Relaxed structures from a DFT study of the Si-terminated fluorite CoSi2(111) / 8.2 B atoms per nm² / Si-terminated fluorite CoSi2(111) junction

They can include metastable forms and reference structures, such as a clean host or a free molecule. Learned potentials proposed many of the starting structures, and made any amorphous part.

One of the parted halves (20 Co and 40 Si atoms), relaxed in r2SCAN with the first 30 atoms held:
60
Lattice="6.5102 0 0 -3.2551 9.3966 0 0 0 38" pbc="T T F"
Si 2.17 0 6.5
Si 5.425 1.879 6.5
Si 2.17 3.759 6.5
Si -1.085 5.638 6.5
Si 2.17 7.517 6.5
Co 0 0 7.267
Co 3.255 1.879 7.267
Co 0 3.759 7.267
Co 3.255 5.638 7.267
Co 0 7.517 7.267
Si 4.34 0 8.034
Si 1.085 1.879 8.034
Si 4.34 3.759 8.034
Si 1.085 5.638 8.034
Si -2.17 7.517 8.034
Si 0 0 9.569
Si 3.255 1.879 9.569
Si 0 3.759 9.569
Si 3.255 5.638 9.569
Si 0 7.517 9.569
Co 4.34 0 10.336
Co 1.085 1.879 10.336
Co 4.34 3.759 10.336
Co 1.085 5.638 10.336
Co -2.17 7.517 10.336
Si 2.17 0 11.103
Si 5.425 1.879 11.103
Si 2.17 3.759 11.103
Si -1.085 5.638 11.103
Si 2.17 7.517 11.103
Si 4.343 0.005 12.652
Si 1.088 1.883 12.652
Si 4.341 3.762 12.652
Si 1.086 5.642 12.652
Si -2.169 7.521 12.652
Co 2.173 0.003 13.398
Co 5.428 1.885 13.397
Co 2.171 3.763 13.398
Co -1.085 5.642 13.397
Co 2.17 7.522 13.396
Si 0.002 0.004 14.167
Si 3.257 1.884 14.166
Si 0.002 3.763 14.168
Si 3.255 5.643 14.167
Si 0.001 7.52 14.167
Si 2.171 0.004 15.701
Si 5.424 1.881 15.699
Si 2.169 3.762 15.7
Si -1.087 5.64 15.698
Si 2.169 7.523 15.698
Co -0.001 0.004 16.454
Co 3.254 1.883 16.453
Co -0.003 3.761 16.455
Co 3.252 5.644 16.453
Co -0.002 7.519 16.454
Si 4.337 0.004 17.107
Si 1.084 1.885 17.106
Si 4.336 3.766 17.105
Si 1.081 5.641 17.103
Si -2.171 7.522 17.105

One of the parted halves (5 B, 20 Co and 40 Si atoms), relaxed in r2SCAN with the first 30 atoms held:
65
Lattice="6.5102 0 0 -3.2551 9.3966 0 0 0 38" pbc="T T F"
Si 5.427 1.876 25.776
Si 2.172 3.755 25.776
Si -1.083 5.634 25.776
Si 2.172 7.514 25.776
Si -1.083 9.393 25.776
Co 1.087 1.876 26.543
Co 4.342 3.755 26.543
Co 1.087 5.634 26.543
Co -2.169 7.514 26.543
Co 1.087 9.393 26.543
Si 3.257 1.876 27.31
Si 0.002 3.755 27.31
Si 3.257 5.634 27.31
Si 0.002 7.514 27.31
Si -3.254 9.393 27.31
Si 1.087 1.876 28.845
Si 4.342 3.755 28.845
Si 1.087 5.634 28.845
Si -2.169 7.514 28.845
Si 1.087 9.393 28.845
Co 3.257 1.876 29.612
Co 0.002 3.755 29.612
Co 3.257 5.634 29.612
Co 0.002 7.514 29.612
Co -3.254 9.393 29.612
Si 5.427 1.876 30.379
Si 2.172 3.755 30.379
Si -1.083 5.634 30.379
Si 2.172 7.514 30.379
Si -1.083 9.393 30.379
B 0.85 0.622 18.344
B 5.701 0.808 18.339
B 4.136 1.439 18.334
B 2.525 1.085 18.446
B -1.335 8.852 19.159
Si -2.271 7.204 19.544
Si 1.108 2.077 19.744
Si 1.08 9.342 19.741
Si 4.414 3.728 19.752
Si 1.032 5.644 19.835
Co 0.063 0.018 20.236
Co -0.1 7.59 20.31
Co 3.299 1.875 20.374
Co 3.203 5.56 20.386
Co -0.005 3.803 20.496
Si 2.162 7.517 21.129
Si 5.443 1.873 21.214
Si 2.19 3.745 21.227
Si -1.115 5.661 21.206
Si 2.159 0.082 21.273
Si 3.276 1.891 22.718
Si 3.245 5.625 22.704
Si -0.021 7.519 22.668
Si 3.249 9.382 22.653
Si 0.001 3.77 22.762
Co 2.152 7.524 23.421
Co 5.44 1.855 23.474
Co 2.174 3.746 23.496
Co -1.098 5.661 23.486
Co -1.091 9.393 23.477
Si 1.089 1.87 24.246
Si 4.353 3.754 24.239
Si 1.085 5.647 24.229
Si -2.197 7.528 24.24
Si 1.08 9.387 24.238

One of the parted halves (1 B, 20 Co and 40 Si atoms), relaxed in r2SCAN with the first 30 atoms held:
61
Lattice="6.5102 0 0 -3.2551 9.3966 0 0 0 38" pbc="T T F"
Si 2.17 0 6.5
Si 5.425 1.879 6.5
Si 2.17 3.759 6.5
Si -1.085 5.638 6.5
Si 2.17 7.517 6.5
Co 0 0 7.267
Co 3.255 1.879 7.267
Co 0 3.759 7.267
Co 3.255 5.638 7.267
Co 0 7.517 7.267
Si 4.34 0 8.034
Si 1.085 1.879 8.034
Si 4.34 3.759 8.034
Si 1.085 5.638 8.034
Si -2.17 7.517 8.034
Si 0 0 9.569
Si 3.255 1.879 9.569
Si 0 3.759 9.569
Si 3.255 5.638 9.569
Si 0 7.517 9.569
Co 4.34 0 10.336
Co 1.085 1.879 10.336
Co 4.34 3.759 10.336
Co 1.085 5.638 10.336
Co -2.17 7.517 10.336
Si 2.17 0 11.103
Si 5.425 1.879 11.103
Si 2.17 3.759 11.103
Si -1.085 5.638 11.103
Si 2.17 7.517 11.103
Si 1.087 1.88 12.624
Si 4.322 3.779 12.632
Si 1.068 9.38 12.631
Si 1.092 5.643 12.656
Si -2.162 7.514 12.656
Co 5.413 1.881 13.317
Co 2.164 0.012 13.437
Co 2.163 3.75 13.438
Co -1.082 5.635 13.426
Co 2.173 7.523 13.426
Si 3.231 1.881 14.202
Si 0.003 3.77 14.184
Si 3.252 5.638 14.205
Si -0.003 7.521 14.204
Si -3.252 9.389 14.183
Si 5.411 1.88 15.414
Si 2.165 0.022 15.738
Si 2.165 3.737 15.738
Si -1.093 5.608 15.726
Si 2.162 7.547 15.726
Co 3.229 5.648 16.515
Co -0.028 7.509 16.514
Co 6.459 0.124 16.559
Co 3.384 1.88 16.608
Co -0.05 3.635 16.559
Si 1.051 5.615 17.118
Si -2.205 7.547 17.118
Si 1.19 1.88 17.215
Si 4.318 3.829 17.234
Si 1.062 9.329 17.234
B 5.449 1.88 17.377

One of the parted halves (4 B, 20 Co and 40 Si atoms), relaxed in r2SCAN with the first 30 atoms held:
64
Lattice="6.5102 0 0 -3.2551 9.3966 0 0 0 38" pbc="T T F"
Si 5.427 1.876 25.776
Si 2.172 3.755 25.776
Si -1.083 5.634 25.776
Si 2.172 7.514 25.776
Si -1.083 9.393 25.776
Co 1.087 1.876 26.543
Co 4.342 3.755 26.543
Co 1.087 5.634 26.543
Co -2.169 7.514 26.543
Co 1.087 9.393 26.543
Si 3.257 1.876 27.31
Si 0.002 3.755 27.31
Si 3.257 5.634 27.31
Si 0.002 7.514 27.31
Si -3.254 9.393 27.31
Si 1.087 1.876 28.845
Si 4.342 3.755 28.845
Si 1.087 5.634 28.845
Si -2.169 7.514 28.845
Si 1.087 9.393 28.845
Co 3.257 1.876 29.612
Co 0.002 3.755 29.612
Co 3.257 5.634 29.612
Co 0.002 7.514 29.612
Co -3.254 9.393 29.612
Si 5.427 1.876 30.379
Si 2.172 3.755 30.379
Si -1.083 5.634 30.379
Si 2.172 7.514 30.379
Si -1.083 9.393 30.379
B 0.688 0.663 18.291
B 5.558 0.693 18.32
B 2.303 1.19 18.32
B 3.943 1.22 18.292
Si 1.052 2.034 19.783
Si 4.413 3.812 19.771
Si 1.059 5.642 19.848
Si -2.098 7.469 19.772
Si 1.052 9.246 19.785
Co -0.008 0.03 20.182
Co 3.248 1.852 20.183
Co 3.263 5.639 20.393
Co -0.004 3.778 20.518
Co -0.006 7.502 20.52
Si 2.122 0.012 21.179
Si 5.378 1.871 21.178
Si 2.207 3.766 21.188
Si 2.207 7.511 21.188
Si -1.09 5.639 21.253
Si 6.5 0.002 22.649
Si 3.245 1.88 22.649
Si 3.255 5.639 22.718
Si -0.004 3.769 22.772
Si -0.004 7.509 22.773
Co 2.154 0.022 23.446
Co 5.409 1.859 23.445
Co 2.179 3.741 23.469
Co -1.101 5.639 23.524
Co 2.18 7.536 23.468
Si 4.324 0 24.239
Si 1.068 1.881 24.239
Si 4.338 3.737 24.239
Si 1.098 5.639 24.234
Si -2.172 7.54 24.239
